Relaxed structures from a DFT study of a vacancy of In beside a vacancy of Se in free-standing monolayer InSe

They can include metastable forms and reference structures, such as a clean host or a free molecule. Learned potentials proposed many of the starting structures, and made any amorphous part.

A slab (71 In and 71 Se atoms, charge -1), relaxed in r2SCAN+rVV10:
142
Lattice="24.0428 0 0 -12.0214 20.8217 0 0 0 21" pbc="T T F"
Se -7.955 16.128 7.709
Se 7.955 16.13 7.712
Se 12.019 16.088 7.652
Se -5.991 19.653 7.722
Se 5.995 19.653 7.728
Se 3.92 2.379 7.823
Se 20.122 2.377 7.824
Se -3.994 16.188 7.842
Se 3.994 16.19 7.843
Se 7.969 2.331 7.917
Se 12.021 2.335 7.903
Se 16.074 2.331 7.919
Se 5.973 5.777 7.926
Se 10.003 5.778 7.914
Se 14.04 5.777 7.914
Se 18.07 5.775 7.928
Se -3.979 9.213 7.92
Se -0.001 9.221 7.93
Se 3.979 9.213 7.919
Se 7.998 9.223 7.894
Se 12.021 9.226 7.895
Se 16.045 9.223 7.896
Se -5.987 12.68 7.86
Se -1.994 12.711 7.874
Se 1.993 12.711 7.873
Se 5.986 12.681 7.859
Se 10.001 12.677 7.856
Se 14.041 12.677 7.856
Se 0 16.198 7.852
Se -2.003 19.685 7.86
Se 2.005 19.685 7.861
Se -1.943 5.705 7.957
Se 1.944 5.707 7.954
Se -10.166 19.665 8.096
Se 10.172 19.666 8.111
Se 0.001 1.942 8.534
In 4.04 0.024 8.999
In 20.004 0.026 9.011
In 10.008 17.2 8.973
In 14.035 17.202 8.964
In -6.038 17.367 9.045
In 12.022 0.008 9.148
In -7.995 13.876 9.093
In -4.003 13.878 9.126
In 0 13.889 9.142
In 4.002 13.879 9.125
In 7.994 13.876 9.093
In 12.021 13.875 9.078
In -2.003 17.363 9.12
In 2.003 17.363 9.121
In 6.038 17.366 9.051
In -4.054 20.8 9.116
In 4.056 20.8 9.117
In 5.909 3.442 9.176
In 18.134 3.441 9.18
In 9.994 3.46 9.182
In 14.049 3.46 9.183
In -3.939 6.889 9.202
In 3.939 6.89 9.201
In 7.983 6.918 9.188
In 12.021 6.919 9.182
In 16.06 6.917 9.189
In -5.99 10.381 9.165
In -1.991 10.407 9.18
In 1.991 10.407 9.179
In 5.99 10.382 9.164
In 10.005 10.383 9.156
In 14.037 10.383 9.157
In 0.001 6.914 9.256
In 2.035 3.443 9.409
In 22.008 3.439 9.406
In 12.027 20.503 9.968
In 13.978 17.345 11.725
In 10.058 17.35 11.734
In 4.004 0.12 11.754
In 20.039 0.116 11.766
In -6.068 17.411 11.84
In 6.066 17.411 11.846
In 7.935 0 11.908
In 12.02 0.017 11.931
In 16.106 -0.001 11.909
In -6.008 10.426 11.949
In 6.006 10.426 11.947
In 10.011 10.414 11.938
In 14.03 10.415 11.939
In -8.03 13.948 11.884
In -4.024 13.92 11.908
In -0.001 13.921 11.928
In 4.021 13.92 11.907
In 8.028 13.948 11.884
In 12.02 13.943 11.87
In -2.017 17.387 11.903
In 2.014 17.387 11.904
In 5.801 3.454 11.973
In 9.969 3.463 11.966
In 14.073 3.462 11.967
In 18.241 3.453 11.976
In -3.937 6.918 11.991
In 3.936 6.917 11.991
In 7.978 6.926 11.972
In 12.021 6.927 11.968
In 16.064 6.926 11.972
In -2.006 10.454 11.964
In 2.005 10.454 11.963
In 0.001 6.998 12.051
In -1.511 3.437 12.173
In 1.506 3.437 12.176
Se -10.39 19.932 12.238
Se 10.384 19.929 12.255
Se -8.076 16.288 13.13
Se -4.061 16.257 13.138
Se 4.057 16.255 13.14
Se 8.072 16.284 13.134
Se 12.021 16.263 13.136
Se 3.77 2.293 13.233
Se 7.909 2.314 13.175
Se 12.021 2.324 13.214
Se 16.132 2.314 13.176
Se 20.272 2.295 13.237
Se 5.968 5.775 13.242
Se 10.002 5.78 13.239
Se 14.04 5.78 13.239
Se 18.074 5.775 13.243
Se -4.005 9.279 13.227
Se 4.004 9.279 13.225
Se 8.008 9.262 13.224
Se 12.021 9.263 13.217
Se 16.033 9.262 13.225
Se -6.038 12.775 13.178
Se -2.019 12.791 13.208
Se 2.018 12.791 13.207
Se 6.035 12.774 13.177
Se 10.024 12.764 13.152
Se 14.017 12.765 13.152
Se -0.002 16.245 13.185
Se -6.127 19.694 13.156
Se -2.04 19.698 13.177
Se 2.037 19.698 13.178
Se 6.121 19.693 13.162
Se -1.969 5.828 13.345
Se 1.97 5.829 13.348
Se 0 9.349 13.269

A slab (71 In and 71 Se atoms, charge -1), relaxed in r2SCAN+rVV10:
142
Lattice="24.0428 0 0 -12.0214 20.8217 0 0 0 21" pbc="T T F"
Se 5.885 19.641 7.626
Se 20.072 2.433 7.737
Se 7.934 16.086 7.656
Se 9.94 19.602 7.704
Se 12.122 16.126 7.77
Se 3.954 16.17 7.81
Se 11.987 2.326 7.948
Se 16.03 2.342 7.895
Se -1.973 5.764 7.911
Se 14.018 5.78 7.935
Se 18.039 5.804 7.91
Se -0.005 9.239 7.932
Se 3.977 9.198 7.944
Se 7.994 9.206 7.929
Se 12.02 9.223 7.928
Se 16.034 9.24 7.925
Se -3.997 9.251 7.925
Se -6.003 12.717 7.928
Se -2.017 12.732 7.922
Se 1.978 12.709 7.89
Se 5.982 12.662 7.865
Se 10.02 12.676 7.87
Se 14.052 12.689 7.914
Se -0.041 16.201 7.898
Se 1.943 19.68 7.865
Se 3.922 2.261 8.01
Se 7.944 2.307 8.016
Se 1.947 5.69 7.985
Se 5.965 5.735 7.986
Se 9.989 5.76 7.965
Se -8.015 16.198 7.952
Se -4.046 16.216 7.969
Se -6.112 19.67 8.012
Se -2.063 19.68 7.951
Se -0.07 2.109 8.237
Se -10.181 19.656 8.314
In 19.905 0.043 8.822
In 9.979 17.221 8.849
In 6.01 17.36 8.967
In 18.095 3.461 9.135
In 3.997 13.875 9.122
In 7.993 13.859 9.088
In 12.023 13.868 9.127
In 1.988 17.357 9.125
In 4.002 20.804 9.082
In 11.987 0 9.198
In 14.024 3.461 9.199
In -3.966 6.919 9.181
In -0.016 6.924 9.24
In 3.936 6.88 9.236
In 7.972 6.904 9.235
In 12.008 6.916 9.217
In 16.039 6.928 9.202
In -6.002 10.4 9.198
In -1.999 10.414 9.198
In 1.989 10.405 9.196
In 5.985 10.372 9.189
In 10.003 10.38 9.18
In 14.028 10.387 9.199
In -8.005 13.877 9.204
In -4.014 13.888 9.213
In -0.006 13.888 9.179
In -2.023 17.361 9.214
In 5.905 3.427 9.29
In 9.975 3.451 9.252
In 21.972 3.493 9.338
In 14.002 17.22 9.328
In -6.05 17.36 9.281
In -4.078 20.8 9.263
In 3.973 0.024 9.424
In 1.974 3.409 9.414
In 11.677 20.609 9.414
In 20.176 0.123 11.568
In 10.173 17.392 11.602
In 6.101 17.419 11.754
In 16.165 0.002 11.869
In 18.246 3.441 11.93
In 4.046 13.927 11.904
In 12.029 13.922 11.918
In 8.065 13.969 11.876
In 2.053 17.382 11.908
Se 10.696 20.076 11.863
In 12.065 0.007 11.98
In 9.972 3.453 12.036
In 14.08 3.454 11.983
In -3.937 6.905 11.967
In 3.95 6.913 12.023
In 7.977 6.918 12.02
In 12.021 6.919 12.003
In 16.064 6.912 11.985
In -0.004 6.99 12.032
In -5.99 10.397 11.981
In -1.993 10.437 11.982
In 2.018 10.449 11.979
In 6.018 10.433 11.973
In 10.012 10.407 11.963
In 14.03 10.402 11.982
In -7.995 13.891 11.991
In -4 13.898 11.997
In 0.024 13.911 11.964
In -1.983 17.374 11.998
In -4.035 20.811 12.049
In -1.479 3.41 12.116
In 5.805 3.439 12.083
In -9.983 17.415 12.105
In -6.029 17.377 12.073
In 1.509 3.395 12.189
In -8.115 20.804 12.199
Se 8.15 16.368 13.024
Se 6.266 19.721 13.023
Se 20.308 2.242 13.123
Se 4.127 16.276 13.112
Se 16.163 2.3 13.159
Se 18.088 5.744 13.226
Se -3.983 9.24 13.241
Se 4.013 9.281 13.249
Se 14.006 12.736 13.221
Se 2.058 12.787 13.221
Se 6.067 12.802 13.174
Se 10.014 12.754 13.177
Se 0.068 16.233 13.226
Se 11.935 16.238 13.181
Se 2.124 19.695 13.177
Se 7.929 2.324 13.287
Se 12.048 2.317 13.257
Se -1.973 5.792 13.299
Se 1.953 5.807 13.323
Se 5.969 5.788 13.306
Se 10.008 5.783 13.288
Se 14.049 5.767 13.261
Se 16.041 9.238 13.251
Se 0.015 9.326 13.276
Se 8.01 9.263 13.254
Se 12.015 9.253 13.251
Se -5.994 12.707 13.26
Se -1.975 12.758 13.253
Se -7.99 16.144 13.335
Se -3.975 16.205 13.279
Se -10.121 19.675 13.265
Se -1.956 19.686 13.273
Se 3.747 2.361 13.362
Se -5.99 19.669 13.374

A slab (71 In and 71 Se atoms, charge -2, net moment 1 μB), relaxed in r2SCAN+rVV10:
142
Lattice="24.0428 0 0 -12.0214 20.8217 0 0 0 21" pbc="T T F"
Se 5.966 19.648 7.732
Se 20.066 2.35 7.762
Se -1.988 5.784 7.824
Se 1.978 5.759 7.849
Se 3.994 16.193 7.847
Se 7.987 16.156 7.76
Se 12.065 16.166 7.817
Se -0.021 2.215 7.891
Se 3.955 2.28 7.887
Se 7.973 2.312 7.933
Se 12.008 2.323 7.905
Se 16.046 2.325 7.888
Se 5.987 5.756 7.897
Se 10.004 5.768 7.907
Se 14.025 5.776 7.896
Se 18.04 5.786 7.864
Se 3.998 9.238 7.878
Se 8.006 9.227 7.887
Se 12.02 9.234 7.892
Se 16.031 9.241 7.886
Se -4.005 9.258 7.87
Se -0.002 9.269 7.854
Se -6.012 12.723 7.886
Se -2.011 12.742 7.874
Se 1.996 12.732 7.859
Se 6.006 12.702 7.862
Se 10.019 12.703 7.875
Se 14.036 12.705 7.887
Se -8.022 16.198 7.901
Se -4.03 16.211 7.908
Se -0.016 16.208 7.871
Se -6.05 19.662 7.901
Se -2.026 19.678 7.894
Se 1.984 19.679 7.862
Se 10.055 19.67 7.933
Se -10.129 19.678 8.1
In 19.987 0.022 9.022
In 18.119 3.449 9.121
In -3.964 6.916 9.121
In -0.006 6.929 9.125
In 3.952 6.901 9.143
In -1.999 10.416 9.137
In 1.995 10.412 9.135
In 5.997 10.395 9.149
In -0.002 13.892 9.142
In 4.009 13.884 9.124
In 8.01 13.899 9.116
In 12.025 13.9 9.135
In 10.01 17.3 9.058
In 2.003 17.362 9.127
In 6.038 17.371 9.063
In 4.038 20.801 9.108
In 3.968 -0.002 9.245
In 12.01 -0.001 9.16
In -1.967 3.449 9.174
In 1.926 3.425 9.206
In 5.912 3.433 9.185
In 9.987 3.453 9.188
In 14.04 3.456 9.167
In 7.98 6.912 9.17
In 12.016 6.922 9.171
In 16.051 6.922 9.156
In -6.003 10.405 9.153
In 10.009 10.398 9.153
In 14.029 10.401 9.161
In -8.015 13.893 9.166
In -4.016 13.891 9.161
In 14.003 17.323 9.242
In -6.047 17.369 9.198
In -2.017 17.363 9.163
In -4.056 20.804 9.182
In 23.924 0.025 9.594
In 20.146 0.019 11.788
In 10.087 17.41 11.827
In 12.04 0.003 11.942
In 18.248 3.438 11.91
In -3.939 6.891 11.906
In 3.94 6.893 11.928
In 16.069 6.908 11.94
In -0.002 6.962 11.917
In -5.99 10.396 11.936
In -1.997 10.423 11.921
In 2.005 10.427 11.92
In 6.003 10.41 11.933
In 10.008 10.402 11.936
In 14.033 10.401 11.943
In -4.012 13.896 11.945
In 0.009 13.901 11.927
In 4.027 13.904 11.906
In 8.038 13.94 11.906
In 12.027 13.918 11.921
In -2.004 17.371 11.948
In 2.029 17.375 11.911
In 6.075 17.397 11.858
In 4.104 20.814 11.896
In -1.485 3.345 11.971
In 1.49 3.342 12
In 5.799 3.432 11.973
In 9.967 3.45 11.972
In 14.079 3.451 11.951
In 7.971 6.909 11.954
In 12.021 6.917 11.956
In -8.01 13.9 11.951
In -10.035 17.439 12.026
In -6.05 17.384 11.989
In -8.145 20.792 12.023
In -4.054 20.81 11.967
Se 10.441 19.905 12.434
Se 20.306 2.303 13.119
Se 4.06 16.233 13.147
Se 3.731 2.346 13.203
Se 7.915 2.325 13.205
Se 12.032 2.32 13.212
Se 16.149 2.315 13.15
Se -1.957 5.748 13.175
Se 1.946 5.756 13.19
Se 5.958 5.772 13.221
Se 10.001 5.778 13.229
Se 14.046 5.772 13.218
Se 18.087 5.758 13.19
Se -3.982 9.229 13.185
Se 3.994 9.246 13.187
Se 8.002 9.242 13.209
Se 12.018 9.243 13.213
Se 16.043 9.233 13.207
Se 0.005 9.288 13.199
Se -6.001 12.707 13.213
Se -1.993 12.741 13.202
Se 6.032 12.748 13.175
Se 10.013 12.727 13.178
Se 14.02 12.716 13.201
Se 2.024 12.751 13.191
Se -4.002 16.207 13.218
Se 0.026 16.217 13.199
Se 11.985 16.189 13.219
Se 8.063 16.263 13.156
Se -10.132 19.707 13.174
Se -1.991 19.685 13.219
Se 2.063 19.689 13.179
Se 6.126 19.689 13.153
Se -8.012 16.171 13.256
Se -6.024 19.683 13.268

A slab (71 In and 71 Se atoms, charge -2, net moment 1 μB), relaxed in r2SCAN+rVV10:
142
Lattice="24.0428 0 0 -12.0214 20.8217 0 0 0 21" pbc="T T F"
Se 5.885 19.643 7.624
Se 20.072 2.442 7.731
Se 7.934 16.088 7.655
Se 9.937 19.607 7.697
Se 12.123 16.131 7.777
Se 3.953 16.171 7.807
Se 16.03 2.348 7.899
Se -1.975 5.76 7.926
Se 14.017 5.785 7.943
Se 18.039 5.809 7.923
Se -0.008 9.233 7.947
Se 7.992 9.207 7.939
Se 12.018 9.225 7.939
Se 16.032 9.241 7.936
Se -3.999 9.251 7.933
Se -6.007 12.716 7.933
Se -2.02 12.73 7.925
Se 1.976 12.705 7.893
Se 5.982 12.662 7.871
Se 10.02 12.677 7.876
Se 14.049 12.69 7.922
Se -0.044 16.202 7.895
Se -2.068 19.685 7.949
Se 1.942 19.685 7.862
Se 3.915 2.266 8.02
Se 7.939 2.312 8.021
Se 11.985 2.333 7.953
Se 1.943 5.689 7.997
Se 5.96 5.737 7.997
Se 9.985 5.764 7.973
Se 3.974 9.197 7.954
Se -8.021 16.201 7.957
Se -4.051 16.217 7.969
Se -6.121 19.675 8.018
Se -0.072 2.12 8.23
Se -10.183 19.661 8.311
In 19.902 0.05 8.819
In 9.977 17.227 8.85
In 6.009 17.36 8.966
In 18.096 3.463 9.143
In 3.995 13.877 9.124
In 7.993 13.863 9.094
In 12.021 13.87 9.136
In 1.988 17.36 9.121
In 4.002 20.808 9.082
In 11.986 0.004 9.197
In 14.024 3.465 9.206
In -3.967 6.922 9.193
In 3.933 6.881 9.249
In 7.97 6.907 9.246
In 12.006 6.918 9.228
In 16.036 6.93 9.216
In -6.005 10.4 9.208
In -2.002 10.415 9.208
In 1.987 10.405 9.205
In 5.983 10.374 9.2
In 10.002 10.383 9.191
In 14.025 10.389 9.212
In -8.009 13.878 9.209
In -4.017 13.889 9.215
In -0.008 13.89 9.178
In -2.025 17.364 9.21
In 5.902 3.43 9.3
In 9.973 3.454 9.259
In 21.964 3.488 9.346
In -0.019 6.92 9.258
In 14 17.227 9.333
In -6.053 17.362 9.282
In -4.08 20.804 9.264
In 3.966 0.026 9.43
In 1.969 3.411 9.424
In 11.673 20.619 9.398
In 20.189 0.132 11.568
In 10.175 17.411 11.605
In 6.101 17.422 11.757
In 16.17 0.003 11.873
In 18.259 3.442 11.943
In 4.045 13.93 11.91
In 12.028 13.929 11.93
In 8.064 13.976 11.887
In 2.054 17.386 11.908
Se 10.719 20.098 11.851
In 12.067 0.01 11.983
In 9.971 3.454 12.048
In 14.084 3.455 11.993
In -3.938 6.904 11.982
In 3.943 6.91 12.038
In 7.976 6.921 12.035
In 12.021 6.921 12.018
In 16.065 6.914 12.002
In -5.991 10.397 11.994
In -1.994 10.439 11.996
In 6.015 10.435 11.987
In 10.011 10.411 11.978
In 14.031 10.406 11.998
In 2.015 10.45 11.992
In -7.997 13.892 11.997
In -4.001 13.9 12.003
In 0.023 13.913 11.968
In -1.984 17.377 11.997
In -1.48 3.409 12.121
In 5.797 3.44 12.096
In -0.006 6.99 12.053
In -9.985 17.422 12.111
In -6.03 17.38 12.076
In -4.037 20.814 12.051
In 1.498 3.394 12.195
In -8.122 20.809 12.207
Se 8.155 16.38 13.026
Se 6.279 19.726 13.019
Se 20.319 2.239 13.142
Se 4.128 16.281 13.116
Se 16.172 2.302 13.164
Se 18.09 5.744 13.241
Se 14.006 12.744 13.234
Se 2.056 12.791 13.229
Se 6.065 12.806 13.183
Se 10.013 12.761 13.189
Se 0.067 16.237 13.226
Se 11.934 16.249 13.186
Se 2.126 19.698 13.18
Se 7.922 2.325 13.295
Se 12.049 2.319 13.264
Se -1.976 5.785 13.315
Se 1.948 5.798 13.342
Se 5.964 5.788 13.32
Se 10.005 5.783 13.301
Se 14.05 5.768 13.275
Se -3.984 9.239 13.255
Se 16.042 9.241 13.268
Se 0.013 9.328 13.293
Se 4.009 9.279 13.262
Se 8.008 9.267 13.27
Se 12.015 9.256 13.266
Se -5.996 12.709 13.268
Se -1.976 12.761 13.262
Se -7.992 16.148 13.337
Se -3.976 16.209 13.282
Se -10.119 19.674 13.287
Se -1.959 19.689 13.274
Se 3.733 2.362 13.375
Se -5.993 19.673 13.376

A slab (71 In and 71 Se atoms, charge -2, net moment 1 μB), relaxed in r2SCAN+rVV10:
142
Lattice="24.0428 0 0 -12.0214 20.8217 0 0 0 21" pbc="T T F"
Se 5.962 19.651 7.731
Se 20.065 2.356 7.773
Se -1.987 5.787 7.828
Se 1.978 5.766 7.84
Se -0.005 9.274 7.85
Se 3.991 16.195 7.84
Se 7.984 16.157 7.752
Se 12.069 16.168 7.817
Se -0.022 2.225 7.869
Se 3.959 2.278 7.892
Se 7.975 2.313 7.925
Se 12.01 2.326 7.907
Se 16.046 2.327 7.886
Se 5.989 5.757 7.889
Se 10.005 5.769 7.906
Se 14.027 5.777 7.898
Se 18.04 5.787 7.869
Se 3.997 9.241 7.871
Se 8.006 9.23 7.88
Se 12.022 9.235 7.891
Se 16.032 9.243 7.888
Se -4.006 9.259 7.873
Se -6.012 12.724 7.889
Se -2.014 12.745 7.876
Se 1.994 12.735 7.856
Se 6.005 12.705 7.855
Se 10.02 12.706 7.869
Se 14.037 12.706 7.886
Se -8.026 16.202 7.911
Se -4.032 16.213 7.91
Se -0.018 16.21 7.872
Se -6.054 19.664 7.906
Se -2.028 19.68 7.897
Se 1.983 19.682 7.862
Se 10.041 19.667 7.905
Se -10.126 19.679 8.087
In 19.986 0.019 9.02
In 10.007 17.303 9.047
In 18.115 3.451 9.128
In -3.964 6.917 9.125
In -0.003 6.934 9.122
In 3.954 6.904 9.134
In -1.999 10.418 9.137
In 1.993 10.415 9.13
In 5.997 10.397 9.143
In 10.009 10.4 9.149
In -0.003 13.893 9.141
In 4.009 13.887 9.118
In 8.01 13.899 9.11
In 12.026 13.901 9.133
In 2.002 17.364 9.126
In 6.036 17.371 9.058
In 4.035 20.806 9.108
In 12.009 0.002 9.161
In 1.923 3.431 9.195
In 5.917 3.436 9.181
In -1.96 3.451 9.177
In 9.985 3.455 9.186
In 14.042 3.459 9.17
In 7.979 6.915 9.165
In 12.017 6.923 9.171
In 16.051 6.925 9.161
In -6.003 10.407 9.156
In 14.029 10.402 9.162
In -8.016 13.894 9.168
In -4.017 13.894 9.164
In 13.998 17.333 9.249
In -6.047 17.372 9.202
In -2.019 17.365 9.165
In -4.058 20.809 9.181
In -8.06 20.818 9.252
In 23.911 0.027 9.551
In 20.158 0.02 11.786
In 10.089 17.415 11.816
In 12.042 0.006 11.944
In 18.243 3.438 11.917
In -3.939 6.891 11.91
In 3.94 6.895 11.92
In 7.97 6.912 11.95
In 16.07 6.91 11.944
In -0.004 6.967 11.915
In -5.99 10.397 11.94
In -1.997 10.425 11.923
In 2.006 10.429 11.915
In 6.002 10.413 11.927
In 10.008 10.404 11.931
In 14.032 10.401 11.944
In -4.013 13.898 11.948
In 0.01 13.901 11.927
In 4.028 13.908 11.9
In 8.039 13.944 11.9
In 12.027 13.917 11.919
In -2.004 17.373 11.95
In 2.03 17.376 11.91
In 6.076 17.399 11.852
In 4.107 20.815 11.896
In -1.483 3.344 11.976
In 1.49 3.348 11.992
In 5.807 3.436 11.968
In 9.965 3.452 11.971
In 14.082 3.453 11.953
In 12.02 6.918 11.955
In -8.01 13.897 11.953
In -10.036 17.445 12.034
In -6.048 17.384 11.993
In -8.152 20.788 12.032
In -4.054 20.813 11.966
Se 10.451 19.904 12.434
Se 20.305 2.302 13.12
Se 4.063 16.235 13.145
Se 8.064 16.266 13.148
Se 6.132 19.691 13.148
Se 7.915 2.327 13.207
Se 12.031 2.324 13.211
Se 16.147 2.314 13.158
Se 3.729 2.352 13.192
Se -1.955 5.75 13.177
Se 1.947 5.759 13.182
Se 5.958 5.776 13.216
Se 9.998 5.78 13.226
Se 14.045 5.774 13.22
Se 18.086 5.758 13.195
Se -3.981 9.229 13.188
Se 3.995 9.248 13.181
Se 8.001 9.245 13.204
Se 12.016 9.244 13.211
Se 16.042 9.235 13.21
Se 0.007 9.291 13.198
Se -6 12.708 13.217
Se -1.992 12.743 13.204
Se 10.012 12.728 13.174
Se 14.018 12.716 13.202
Se 2.028 12.753 13.187
Se 6.033 12.751 13.169
Se -4 16.209 13.223
Se 0.028 16.219 13.197
Se 11.98 16.189 13.214
Se -10.126 19.702 13.198
Se -1.99 19.688 13.219
Se 2.066 19.691 13.179
Se -8.012 16.169 13.256
Se -6.022 19.686 13.269

A slab (71 In and 71 Se atoms, charge +2, net moment 1 μB), relaxed in HSE06:
142
Lattice="24.2335 0 0 -12.1167 20.9868 0 0 0 21" pbc="T T F"
Se 4.13 2.408 7.599
Se -7.988 16.213 7.619
Se -5.906 19.771 7.583
Se 12.05 16.246 7.694
Se -10.026 19.775 7.687
Se 8.136 2.34 7.795
Se 2.01 5.882 7.819
Se -6.025 12.755 7.836
Se 14.14 12.784 7.826
Se -3.972 16.269 7.774
Se -1.941 19.805 7.814
Se 12.166 2.326 7.879
Se 10.12 5.837 7.861
Se 14.162 5.815 7.918
Se 6.076 5.867 7.85
Se -4.016 9.253 7.944
Se -0.001 9.289 7.93
Se 4.039 9.336 7.887
Se 8.082 9.334 7.867
Se 12.121 9.315 7.874
Se 16.172 9.288 7.896
Se -1.993 12.776 7.872
Se 2.026 12.806 7.894
Se 6.05 12.821 7.894
Se 10.075 12.806 7.867
Se 0.046 16.3 7.87
Se 4.06 16.32 7.926
Se 8.059 16.315 7.88
Se 2.082 19.812 7.917
Se 16.203 2.318 7.972
Se -1.99 5.736 8.01
Se 18.205 5.782 7.987
Se 20.24 2.27 8.14
Se 6.156 19.817 8.129
Se 10.334 19.824 8.339
Se 0.095 2.085 8.375
In 4.215 0.007 8.734
In 14.195 17.336 8.785
In 2.198 3.538 8.938
In -6.03 17.463 8.913
In 6.111 3.502 9.015
In -8.052 13.96 9.032
In -3.996 20.962 8.997
In 10.132 3.503 9.098
In 4.059 7.01 9.111
In 8.11 7.012 9.118
In 12.126 6.997 9.142
In 6.074 10.491 9.139
In 10.104 10.483 9.131
In 14.142 10.476 9.123
In 18.181 10.463 9.15
In -4.023 13.965 9.082
In 0.004 13.975 9.137
In 8.074 13.974 9.142
In 12.126 13.968 9.064
In -1.997 17.47 9.071
In 0.029 20.979 9.129
In 16.147 0.003 9.239
In 14.143 3.497 9.18
In 0.028 6.986 9.19
In 16.155 6.99 9.191
In 20.203 6.962 9.24
In -2.016 10.481 9.173
In 2.025 10.49 9.157
In 4.035 13.972 9.163
In 10.132 17.288 9.184
In 6.073 17.4 9.235
In 2.028 17.474 9.169
In -1.953 3.45 9.27
In 18.15 3.496 9.286
In 8.179 20.932 9.364
In -11.681 20.663 9.501
In 4.032 0.088 11.503
In 14.03 17.487 11.56
In 2.555 3.806 11.691
In -6.119 17.515 11.717
In 6.117 3.49 11.835
In -8.121 14.068 11.838
In -4.115 20.966 11.802
In 10.096 3.506 11.898
In 4.073 7.048 11.931
In 8.099 7.013 11.918
In 12.102 7.015 11.945
In 6.073 10.501 11.94
In 10.101 10.509 11.932
In 14.119 10.524 11.924
In -4.071 14.011 11.88
In -0.03 13.99 11.938
In 8.065 13.995 11.949
In 12.11 14.041 11.873
In -2.065 17.486 11.869
Se -10.631 20.214 11.887
In -0.067 20.981 11.93
In 16.032 0.009 12.029
In 14.081 3.513 11.982
In 21.775 3.735 12.003
In 0.002 6.998 11.992
In 16.113 7.035 11.993
In -2.036 10.515 11.972
In 2.006 10.498 11.957
In 18.132 10.541 11.95
In 4.012 13.97 11.966
In 6.02 17.408 12.033
In 10.04 17.449 11.972
In 1.973 17.475 11.97
In 18.035 3.542 12.088
In 20.134 7.059 12.05
In 7.963 20.96 12.302
Se 10.228 19.947 12.72
Se -8.197 16.485 12.977
Se -6.247 19.854 12.956
Se 4.056 2.244 13.079
Se 8.06 2.293 13.103
Se 6.062 5.796 13.135
Se -6.119 12.907 13.138
Se 14.13 12.886 13.125
Se -4.145 16.376 13.069
Se 12.182 16.412 13.105
Se -2.13 19.82 13.119
Se 12.064 2.321 13.2
Se 2.041 5.807 13.243
Se 10.084 5.819 13.183
Se 14.103 5.844 13.231
Se -0.011 9.321 13.226
Se 4.04 9.331 13.206
Se 8.084 9.33 13.193
Se 12.114 9.349 13.193
Se -4.073 9.388 13.248
Se 16.127 9.373 13.218
Se 1.982 12.817 13.214
Se 6.051 12.819 13.207
Se -2.069 12.856 13.19
Se 10.12 12.86 13.163
Se -0.075 16.325 13.182
Se 1.913 19.802 13.245
Se 16.064 2.33 13.312
Se 18.127 5.877 13.306
Se 3.973 16.289 13.252
Se 8.064 16.298 13.28
Se 5.906 19.763 13.297
Se 20.085 2.373 13.417
Se -2.025 5.887 13.357
